Relaxed structures from a DFT study of a vacancy of Mo in free-standing monolayer MoSi2N4

They can include metastable forms and reference structures, such as a clean host or a free molecule. Learned potentials proposed many of the starting structures, and made any amorphous part.

A slab (Mo35N144Si72, charge +2), relaxed in r2SCAN+rVV10:
251
Lattice="17.3378 0 0 -8.6689 15.015 0 0 0 23" pbc="T T F"
N 1.436 0.829 8.05
N 4.328 0.833 8.048
N 7.222 0.835 8.043
N 10.115 0.835 8.042
N 13.009 0.833 8.048
N 15.9 0.829 8.049
N 2.885 3.331 8.048
N 5.777 3.335 8.04
N 8.668 3.337 8.04
N 11.56 3.335 8.04
N 14.452 3.331 8.048
N 0 3.352 8.002
N -1.446 5.843 8.038
N 1.446 5.843 8.038
N 4.334 5.837 8.043
N 7.224 5.839 8.041
N 10.113 5.839 8.041
N 13.003 5.837 8.043
N -2.891 8.341 8.04
N 0 8.343 8.036
N 2.89 8.341 8.04
N 5.781 8.342 8.043
N 8.668 8.343 8.04
N 11.556 8.342 8.043
N -4.332 10.841 8.038
N -1.444 10.843 8.036
N 1.443 10.843 8.036
N 4.331 10.841 8.038
N 7.226 10.85 8.048
N 10.111 10.849 8.048
N -5.766 13.338 8.002
N -2.886 13.345 8.038
N 0 13.347 8.04
N 2.885 13.345 8.038
N 5.765 13.338 8.002
N 8.668 13.355 8.049
Si -0.001 1.68 8.535
Si 2.875 1.66 8.529
Si 5.773 1.667 8.52
Si 8.669 1.668 8.52
Si 11.564 1.666 8.52
Si 14.462 1.66 8.529
Si -1.439 4.172 8.513
Si 1.438 4.172 8.513
Si 4.33 4.166 8.52
Si 7.222 4.17 8.518
Si 10.115 4.17 8.518
Si 13.007 4.166 8.52
Si -2.89 6.673 8.519
Si 0 6.675 8.514
Si 2.889 6.673 8.519
Si 5.779 6.673 8.52
Si 8.668 6.675 8.518
Si 11.558 6.673 8.52
Si -4.335 9.175 8.519
Si -1.445 9.176 8.516
Si 1.444 9.176 8.516
Si 4.334 9.175 8.519
Si 7.225 9.181 8.52
Si 10.112 9.181 8.52
Si -5.776 11.683 8.513
Si -2.888 11.677 8.514
Si 0 11.678 8.516
Si 2.887 11.677 8.514
Si 5.775 11.683 8.513
Si 8.669 11.695 8.529
Si -7.215 14.175 8.535
Si -4.337 14.174 8.513
Si -1.445 14.181 8.519
Si 1.444 14.181 8.519
Si 4.336 14.174 8.513
Si 7.213 14.175 8.534
N -0.002 1.812 10.245
N -7.099 14.109 10.246
N 7.099 14.108 10.245
N 2.848 1.644 10.275
N 14.489 1.644 10.274
N 5.769 1.668 10.263
N 8.669 1.67 10.264
N 11.568 1.668 10.263
N -1.445 4.19 10.263
N 1.444 4.19 10.263
N 4.33 4.162 10.263
N 7.222 4.17 10.263
N 10.115 4.17 10.263
N 13.007 4.162 10.263
N -2.892 6.674 10.263
N 0 6.682 10.259
N 2.891 6.674 10.263
N 5.78 6.672 10.264
N 8.669 6.675 10.263
N 11.557 6.672 10.264
N -4.335 9.173 10.263
N -1.444 9.176 10.261
N 1.444 9.176 10.261
N 4.334 9.173 10.263
N 7.229 9.184 10.263
N 10.108 9.184 10.263
N -5.762 11.669 10.263
N -2.882 11.673 10.259
N 0 11.677 10.261
N 2.881 11.673 10.259
N 5.761 11.669 10.263
N 8.669 11.725 10.274
N -4.318 14.17 10.263
N -1.443 14.182 10.263
N 1.443 14.182 10.263
N 4.317 14.17 10.263
Mo 5.781 0.001 11.5
Mo 8.669 0.001 11.5
Mo 11.556 0.001 11.5
Mo -1.39 2.513 11.499
Mo 1.389 2.513 11.5
Mo 4.312 2.49 11.5
Mo 7.219 2.502 11.5
Mo 10.118 2.502 11.5
Mo 13.025 2.49 11.5
Mo 0 5.025 11.5
Mo 2.891 5.005 11.5
Mo 5.776 5.001 11.5
Mo 8.668 5.005 11.5
Mo 11.561 5.001 11.5
Mo 14.445 5.006 11.5
Mo -1.446 7.51 11.5
Mo 1.445 7.51 11.5
Mo 4.335 7.506 11.5
Mo 7.226 7.511 11.5
Mo 10.111 7.511 11.5
Mo 13.002 7.506 11.5
Mo -2.888 10.008 11.5
Mo 0 10.01 11.5
Mo 2.887 10.008 11.5
Mo 5.779 10.007 11.5
Mo 8.669 10.035 11.5
Mo 11.558 10.007 11.5
Mo -4.317 12.502 11.5
Mo -1.443 12.511 11.5
Mo 1.442 12.511 11.5
Mo 4.316 12.502 11.5
Mo -7.188 12.555 11.501
Mo 7.187 12.555 11.499
Mo -5.798 14.961 11.5
Mo 5.797 14.961 11.5
N 2.848 1.644 12.726
N 14.489 1.644 12.725
N 5.769 1.668 12.737
N 8.669 1.67 12.736
N 11.568 1.668 12.737
N -1.445 4.19 12.737
N 1.444 4.19 12.737
N 4.33 4.162 12.737
N 7.222 4.17 12.737
N 10.115 4.17 12.737
N 13.007 4.162 12.737
N -2.892 6.674 12.737
N 0 6.682 12.741
N 2.891 6.674 12.737
N 5.78 6.672 12.736
N 8.668 6.675 12.737
N 11.557 6.672 12.736
N -4.335 9.173 12.737
N -1.444 9.176 12.739
N 1.444 9.176 12.739
N 4.334 9.173 12.737
N 7.229 9.184 12.736
N 10.108 9.184 12.737
N -5.762 11.669 12.737
N -2.882 11.673 12.741
N 0 11.677 12.739
N 2.881 11.673 12.741
N 5.762 11.669 12.737
N 8.669 11.725 12.726
N -4.318 14.17 12.737
N -1.443 14.182 12.737
N 1.443 14.182 12.737
N 4.317 14.17 12.737
N 0.001 1.812 12.754
N -7.099 14.108 12.755
N 7.099 14.109 12.754
Si 0 1.68 14.465
Si 2.875 1.66 14.471
Si 5.773 1.666 14.48
Si 8.669 1.668 14.48
Si 11.564 1.667 14.48
Si 14.462 1.66 14.471
Si -1.439 4.171 14.487
Si 1.438 4.172 14.487
Si 4.33 4.166 14.48
Si 7.222 4.17 14.482
Si 10.115 4.17 14.482
Si 13.007 4.166 14.48
Si -2.89 6.673 14.481
Si 0 6.675 14.486
Si 2.889 6.673 14.481
Si 5.779 6.673 14.48
Si 8.669 6.675 14.482
Si 11.558 6.673 14.48
Si -4.335 9.175 14.481
Si -1.445 9.176 14.483
Si 1.444 9.176 14.483
Si 4.334 9.175 14.481
Si 7.225 9.181 14.48
Si 10.112 9.181 14.48
Si -5.775 11.683 14.487
Si -2.888 11.677 14.486
Si 0 11.678 14.483
Si 2.887 11.677 14.486
Si 5.775 11.683 14.487
Si 8.668 11.695 14.471
Si -7.214 14.175 14.466
Si -4.337 14.174 14.487
Si -1.445 14.181 14.481
Si 1.444 14.181 14.481
Si 4.336 14.175 14.487
Si 7.214 14.175 14.465
N 1.437 0.829 14.951
N 4.328 0.833 14.952
N 7.222 0.835 14.957
N 10.115 0.835 14.957
N 13.009 0.833 14.952
N 15.9 0.83 14.951
N 2.886 3.331 14.952
N 5.777 3.335 14.96
N 8.669 3.337 14.959
N 11.56 3.335 14.96
N 14.451 3.331 14.952
N 0 3.352 14.998
N -1.446 5.843 14.962
N 1.446 5.843 14.962
N 4.334 5.837 14.957
N 7.224 5.839 14.959
N 10.113 5.839 14.959
N 13.003 5.837 14.957
N -2.891 8.341 14.96
N 0 8.343 14.964
N 2.89 8.341 14.96
N 5.781 8.342 14.957
N 8.669 8.343 14.959
N 11.556 8.342 14.957
N -4.332 10.841 14.962
N -1.444 10.843 14.964
N 1.443 10.843 14.964
N 4.331 10.841 14.962
N 7.226 10.85 14.952
N 10.111 10.85 14.952
N -5.766 13.338 14.998
N -2.886 13.345 14.962
N 0 13.347 14.96
N 2.885 13.345 14.962
N 5.765 13.339 14.997
N 8.668 13.356 14.95

A slab (Mo35N144Si72), relaxed in r2SCAN+rVV10:
251
Lattice="17.3378 0 0 -8.6689 15.015 0 0 0 23" pbc="T T F"
N 1.437 0.829 8.038
N 4.327 0.833 8.037
N 7.222 0.835 8.028
N 10.115 0.835 8.028
N 13.01 0.833 8.037
N 15.9 0.829 8.038
N 2.885 3.331 8.037
N 5.777 3.335 8.026
N 8.668 3.337 8.025
N 11.56 3.335 8.026
N 14.452 3.331 8.037
N 0 3.352 7.994
N -1.447 5.842 8.026
N 1.446 5.842 8.026
N 4.334 5.837 8.029
N 7.224 5.839 8.026
N 10.113 5.839 8.026
N 13.003 5.837 8.028
N -2.891 8.341 8.026
N 0 8.343 8.021
N 2.89 8.341 8.026
N 5.781 8.342 8.029
N 8.668 8.343 8.026
N 11.556 8.342 8.028
N -4.332 10.841 8.025
N -1.444 10.843 8.021
N 1.443 10.843 8.021
N 4.331 10.841 8.025
N 7.226 10.85 8.037
N 10.111 10.85 8.037
N -5.766 13.339 7.993
N -2.886 13.346 8.025
N -0.001 13.347 8.026
N 2.885 13.345 8.025
N 5.765 13.338 7.994
N 8.668 13.355 8.038
Si 0 1.679 8.539
Si 2.875 1.66 8.533
Si 5.774 1.667 8.523
Si 8.668 1.669 8.522
Si 11.563 1.667 8.523
Si 14.462 1.66 8.533
Si -1.439 4.172 8.517
Si 1.438 4.172 8.517
Si 4.331 4.167 8.523
Si 7.222 4.17 8.52
Si 10.114 4.17 8.52
Si 13.006 4.167 8.523
Si -2.891 6.673 8.522
Si 0 6.676 8.517
Si 2.89 6.673 8.522
Si 5.779 6.673 8.522
Si 8.668 6.674 8.52
Si 11.557 6.673 8.522
Si -4.335 9.175 8.522
Si -1.445 9.176 8.518
Si 1.444 9.175 8.519
Si 4.334 9.175 8.522
Si 7.225 9.18 8.523
Si 10.112 9.18 8.523
Si -5.775 11.682 8.517
Si -2.888 11.677 8.516
Si -0.001 11.678 8.518
Si 2.887 11.677 8.517
Si 5.774 11.682 8.517
Si 8.668 11.694 8.533
Si -7.215 14.175 8.538
Si -4.336 14.174 8.517
Si -1.445 14.181 8.522
Si 1.444 14.181 8.522
Si 4.335 14.174 8.517
Si 7.214 14.175 8.538
N 0 1.811 10.243
N -7.1 14.109 10.243
N 7.099 14.108 10.243
N 2.848 1.644 10.271
N 14.489 1.644 10.271
N 5.77 1.668 10.257
N 8.668 1.67 10.257
N 11.567 1.668 10.257
N -1.445 4.192 10.26
N 1.444 4.192 10.26
N 4.33 4.163 10.257
N 7.222 4.17 10.255
N 10.114 4.17 10.255
N 13.007 4.163 10.258
N -2.892 6.675 10.257
N 0 6.684 10.252
N 2.892 6.675 10.257
N 5.781 6.672 10.257
N 8.668 6.674 10.256
N 11.556 6.672 10.257
N -4.334 9.172 10.257
N -1.444 9.176 10.254
N 1.443 9.176 10.254
N 4.334 9.172 10.257
N 7.228 9.183 10.258
N 10.108 9.183 10.257
N -5.761 11.667 10.259
N -2.88 11.672 10.252
N -0.001 11.677 10.254
N 2.879 11.672 10.252
N 5.76 11.667 10.26
N 8.668 11.725 10.271
N -4.316 14.169 10.259
N -1.443 14.182 10.256
N 1.441 14.182 10.257
N 4.315 14.169 10.26
Mo 5.783 0.002 11.5
Mo 8.668 0.001 11.5
Mo 11.553 0.002 11.5
Mo -1.389 2.517 11.5
Mo 1.388 2.517 11.5
Mo 4.312 2.489 11.5
Mo 7.22 2.503 11.5
Mo 10.117 2.503 11.5
Mo 13.025 2.489 11.5
Mo 0 5.028 11.5
Mo 2.893 5.007 11.5
Mo 5.777 5.001 11.5
Mo 8.668 5.005 11.5
Mo 11.56 5.001 11.5
Mo 14.444 5.008 11.5
Mo -1.445 7.511 11.5
Mo 1.444 7.511 11.5
Mo 4.335 7.507 11.5
Mo 7.226 7.51 11.5
Mo 10.111 7.51 11.5
Mo 13.002 7.507 11.5
Mo -2.887 10.008 11.5
Mo 0 10.01 11.5
Mo 2.886 10.008 11.5
Mo 5.778 10.005 11.5
Mo 8.668 10.035 11.5
Mo 11.558 10.005 11.5
Mo -4.314 12.5 11.5
Mo -1.442 12.51 11.5
Mo 1.441 12.51 11.5
Mo 4.313 12.5 11.5
Mo -7.183 12.553 11.5
Mo 7.182 12.553 11.5
Mo -5.795 14.958 11.5
Mo 5.794 14.958 11.5
N 2.848 1.644 12.729
N 14.488 1.645 12.729
N 5.77 1.668 12.743
N 8.668 1.67 12.743
N 11.567 1.668 12.743
N -1.445 4.192 12.741
N 1.444 4.192 12.741
N 4.33 4.163 12.743
N 7.222 4.17 12.745
N 10.114 4.17 12.745
N 13.007 4.163 12.743
N -2.892 6.675 12.744
N 0 6.684 12.748
N 2.892 6.675 12.744
N 5.781 6.672 12.744
N 8.668 6.674 12.745
N 11.556 6.672 12.743
N -4.335 9.173 12.743
N -1.444 9.176 12.746
N 1.443 9.176 12.746
N 4.333 9.172 12.744
N 7.228 9.183 12.743
N 10.108 9.183 12.743
N -5.761 11.667 12.74
N -2.88 11.672 12.748
N -0.001 11.677 12.746
N 2.879 11.672 12.748
N 5.76 11.667 12.741
N 8.669 11.725 12.729
N -4.316 14.169 12.74
N -1.443 14.182 12.743
N 1.441 14.182 12.744
N 4.315 14.169 12.741
N -0.001 1.811 12.757
N -7.101 14.109 12.757
N 7.099 14.109 12.757
Si 0 1.679 14.462
Si 2.875 1.66 14.467
Si 5.774 1.667 14.477
Si 8.668 1.669 14.478
Si 11.563 1.667 14.478
Si 14.462 1.66 14.467
Si -1.439 4.172 14.483
Si 1.438 4.172 14.483
Si 4.331 4.167 14.477
Si 7.222 4.17 14.48
Si 10.114 4.17 14.48
Si 13.006 4.167 14.478
Si -2.891 6.673 14.479
Si 0 6.676 14.484
Si 2.89 6.673 14.479
Si 5.779 6.673 14.478
Si 8.668 6.674 14.48
Si 11.557 6.673 14.478
Si -4.335 9.175 14.478
Si -1.445 9.176 14.482
Si 1.444 9.176 14.482
Si 4.334 9.175 14.479
Si 7.225 9.18 14.477
Si 10.111 9.18 14.477
Si -5.775 11.682 14.483
Si -2.888 11.677 14.483
Si -0.001 11.678 14.482
Si 2.887 11.677 14.484
Si 5.774 11.682 14.483
Si 8.668 11.694 14.467
Si -7.215 14.175 14.462
Si -4.336 14.175 14.483
Si -1.445 14.181 14.478
Si 1.444 14.181 14.479
Si 4.335 14.174 14.483
Si 7.214 14.175 14.462
N 1.437 0.829 14.962
N 4.327 0.833 14.963
N 7.222 0.835 14.972
N 10.115 0.835 14.972
N 13.009 0.833 14.963
N 15.9 0.829 14.962
N 2.885 3.331 14.963
N 5.777 3.335 14.974
N 8.668 3.337 14.975
N 11.56 3.335 14.974
N 14.452 3.331 14.963
N 0 3.352 15.007
N -1.447 5.843 14.975
N 1.446 5.843 14.975
N 4.334 5.837 14.972
N 7.224 5.839 14.975
N 10.113 5.839 14.975
N 13.003 5.837 14.972
N -2.891 8.341 14.975
N -0.001 8.343 14.979
N 2.89 8.341 14.975
N 5.781 8.342 14.972
N 8.668 8.343 14.974
N 11.556 8.342 14.972
N -4.333 10.841 14.974
N -1.444 10.843 14.979
N 1.443 10.843 14.979
N 4.331 10.841 14.975
N 7.226 10.85 14.963
N 10.11 10.85 14.963
N -5.767 13.339 15.006
N -2.886 13.346 14.975
N -0.001 13.347 14.975
N 2.885 13.346 14.975
N 5.765 13.338 15.007
N 8.668 13.355 14.962

A slab (Mo35N144Si72, net moment 2 μB), relaxed in r2SCAN+rVV10:
251
Lattice="17.3378 0 0 -8.6689 15.015 0 0 0 23" pbc="T T F"
N 1.438 0.827 8.041
N 4.329 0.832 8.039
N 7.222 0.835 8.032
N 10.114 0.835 8.031
N 13.007 0.834 8.035
N 15.9 0.83 8.048
N -0.001 3.349 7.998
N 2.885 3.33 8.041
N 5.776 3.335 8.031
N 8.667 3.337 8.03
N 11.558 3.337 8.031
N 14.45 3.334 8.035
N -1.446 5.843 8.027
N 1.446 5.843 8.026
N 4.334 5.837 8.032
N 7.223 5.839 8.03
N 10.112 5.84 8.03
N 13.002 5.838 8.031
N -2.89 8.341 8.028
N 0 8.343 8.024
N 2.89 8.341 8.029
N 5.781 8.343 8.032
N 8.668 8.344 8.031
N 11.556 8.343 8.032
N -4.33 10.84 8.028
N -1.442 10.842 8.024
N 1.444 10.843 8.024
N 4.332 10.841 8.026
N 10.112 10.85 8.039
N 7.227 10.851 8.04
N -5.761 13.336 7.989
N -2.884 13.344 8.028
N 0.001 13.347 8.028
N 2.886 13.346 8.027
N 5.769 13.341 7.998
N 8.672 13.355 8.041
Si 2.873 1.657 8.539
Si 5.772 1.666 8.525
Si 8.668 1.668 8.524
Si 11.563 1.667 8.524
Si 14.46 1.661 8.533
Si -1.439 4.169 8.52
Si 1.436 4.17 8.519
Si 4.328 4.165 8.525
Si 7.221 4.17 8.522
Si 10.114 4.17 8.522
Si 13.007 4.167 8.524
Si -2.889 6.672 8.523
Si 0 6.674 8.518
Si 2.888 6.672 8.523
Si 5.778 6.674 8.524
Si 8.668 6.676 8.522
Si 11.558 6.674 8.524
Si -4.334 9.175 8.523
Si -1.444 9.175 8.519
Si 1.445 9.176 8.52
Si 4.334 9.177 8.523
Si 7.225 9.184 8.525
Si 10.112 9.183 8.525
Si -5.774 11.683 8.518
Si -2.887 11.676 8.518
Si 0.001 11.678 8.519
Si 2.889 11.678 8.518
Si 5.776 11.686 8.52
Si 8.67 11.697 8.539
Si -7.21 14.173 8.546
Si -4.336 14.173 8.518
Si -1.444 14.18 8.523
Si 1.446 14.181 8.523
Si 4.339 14.176 8.52
Si 0.002 1.675 8.555
Si 7.219 14.176 8.555
N -7.086 14.101 10.244
N 2.85 1.636 10.274
N 5.769 1.669 10.261
N 8.667 1.67 10.26
N 11.561 1.668 10.26
N 14.468 1.657 10.267
N 0.013 1.788 10.255
N -1.447 4.188 10.259
N 1.441 4.193 10.259
N 4.328 4.163 10.261
N 7.221 4.17 10.259
N 10.112 4.171 10.259
N 13.004 4.168 10.26
N -2.891 6.675 10.259
N -0.001 6.684 10.255
N 2.89 6.676 10.26
N 5.779 6.673 10.26
N 8.667 6.676 10.259
N 11.556 6.674 10.26
N -4.333 9.172 10.259
N -1.443 9.176 10.256
N 1.443 9.177 10.257
N 4.333 9.174 10.26
N 7.227 9.185 10.261
N 10.108 9.184 10.261
N -5.757 11.666 10.261
N -2.878 11.671 10.255
N 0.001 11.677 10.256
N 2.88 11.674 10.255
N 5.758 11.67 10.259
N 8.677 11.728 10.274
N 7.128 14.11 10.256
N -4.313 14.168 10.261
N -1.441 14.181 10.259
N 1.442 14.181 10.259
N 4.319 14.174 10.259
Mo 5.783 0 11.5
Mo 8.669 0.001 11.5
Mo 11.556 0 11.5
Mo -1.415 2.502 11.5
Mo 1.373 2.515 11.5
Mo 4.31 2.49 11.5
Mo 7.218 2.502 11.5
Mo 10.114 2.503 11.5
Mo 13.013 2.497 11.5
Mo -2.891 5.007 11.5
Mo -0.003 5.025 11.5
Mo 2.889 5.006 11.5
Mo 5.774 5.002 11.5
Mo 8.666 5.006 11.5
Mo 11.558 5.004 11.5
Mo -4.335 7.507 11.5
Mo -1.445 7.511 11.5
Mo 1.444 7.511 11.5
Mo 4.334 7.508 11.5
Mo 7.224 7.513 11.5
Mo 10.111 7.513 11.5
Mo -5.777 10.006 11.5
Mo -2.885 10.007 11.5
Mo 0 10.01 11.5
Mo 2.886 10.009 11.5
Mo 5.778 10.009 11.5
Mo 8.667 10.037 11.5
Mo -4.313 12.499 11.5
Mo -1.44 12.51 11.5
Mo 1.442 12.511 11.5
Mo 4.316 12.505 11.5
Mo -7.183 12.551 11.5
Mo 7.178 12.568 11.5
Mo -5.793 14.959 11.5
Mo 5.795 14.989 11.5
N 2.85 1.636 12.726
N 5.769 1.669 12.739
N 8.667 1.67 12.74
N 11.561 1.668 12.74
N 14.468 1.657 12.733
N 0.013 1.788 12.745
N -1.447 4.188 12.741
N 1.441 4.193 12.741
N 4.328 4.163 12.74
N 7.221 4.17 12.741
N 10.112 4.171 12.741
N 13.004 4.168 12.74
N -2.891 6.675 12.741
N -0.001 6.684 12.745
N 2.89 6.676 12.74
N 5.779 6.673 12.74
N 8.667 6.676 12.741
N 11.556 6.674 12.74
N -4.333 9.172 12.741
N -1.443 9.176 12.744
N 1.443 9.177 12.744
N 4.333 9.174 12.74
N 7.227 9.185 12.74
N 10.108 9.184 12.739
N -5.758 11.666 12.739
N -2.878 11.671 12.745
N 0.001 11.677 12.744
N 2.88 11.674 12.745
N 5.758 11.67 12.741
N 8.677 11.728 12.726
N 7.128 14.11 12.745
N -4.313 14.168 12.739
N -1.441 14.181 12.741
N 1.442 14.181 12.741
N 4.319 14.174 12.741
N -7.086 14.101 12.757
Si 0.002 1.675 14.445
Si 7.219 14.176 14.445
Si 2.873 1.657 14.461
Si 5.772 1.666 14.475
Si 8.668 1.668 14.477
Si 11.563 1.667 14.476
Si 14.46 1.661 14.467
Si -1.439 4.169 14.48
Si 1.436 4.17 14.481
Si 4.328 4.165 14.475
Si 7.221 4.17 14.478
Si 10.114 4.17 14.478
Si 13.007 4.167 14.476
Si -2.889 6.672 14.477
Si 0 6.674 14.482
Si 2.888 6.672 14.477
Si 5.778 6.674 14.476
Si 8.668 6.676 14.478
Si 11.558 6.674 14.477
Si -4.334 9.175 14.477
Si -1.444 9.175 14.481
Si 1.445 9.176 14.48
Si 4.335 9.177 14.477
Si 7.225 9.184 14.475
Si 10.112 9.183 14.475
Si -5.774 11.683 14.482
Si -2.887 11.676 14.482
Si 0.001 11.678 14.481
Si 2.889 11.678 14.482
Si 5.776 11.686 14.481
Si 8.67 11.697 14.461
Si -7.21 14.173 14.455
Si -4.336 14.173 14.482
Si -1.444 14.18 14.477
Si 1.446 14.181 14.477
Si 4.339 14.176 14.48
N 1.438 0.827 14.959
N 4.329 0.832 14.961
N 7.222 0.835 14.968
N 10.114 0.835 14.969
N 13.007 0.834 14.965
N 15.899 0.83 14.952
N -0.001 3.349 15.002
N 2.885 3.33 14.96
N 5.777 3.335 14.97
N 8.668 3.337 14.97
N 11.558 3.337 14.97
N 14.45 3.334 14.965
N -1.446 5.843 14.973
N 1.446 5.843 14.974
N 4.334 5.837 14.968
N 7.223 5.839 14.97
N 10.112 5.84 14.97
N 13.002 5.838 14.969
N -2.89 8.341 14.972
N 0 8.343 14.976
N 2.89 8.341 14.971
N 5.781 8.343 14.968
N 8.668 8.344 14.97
N 11.556 8.343 14.968
N -4.33 10.84 14.972
N -1.442 10.842 14.976
N 1.444 10.843 14.976
N 4.332 10.841 14.974
N 10.112 10.85 14.961
N 7.227 10.851 14.96
N -5.761 13.336 15.011
N -2.884 13.345 14.972
N 0.001 13.347 14.972
N 2.886 13.346 14.973
N 5.769 13.341 15.002
N 8.672 13.355 14.959
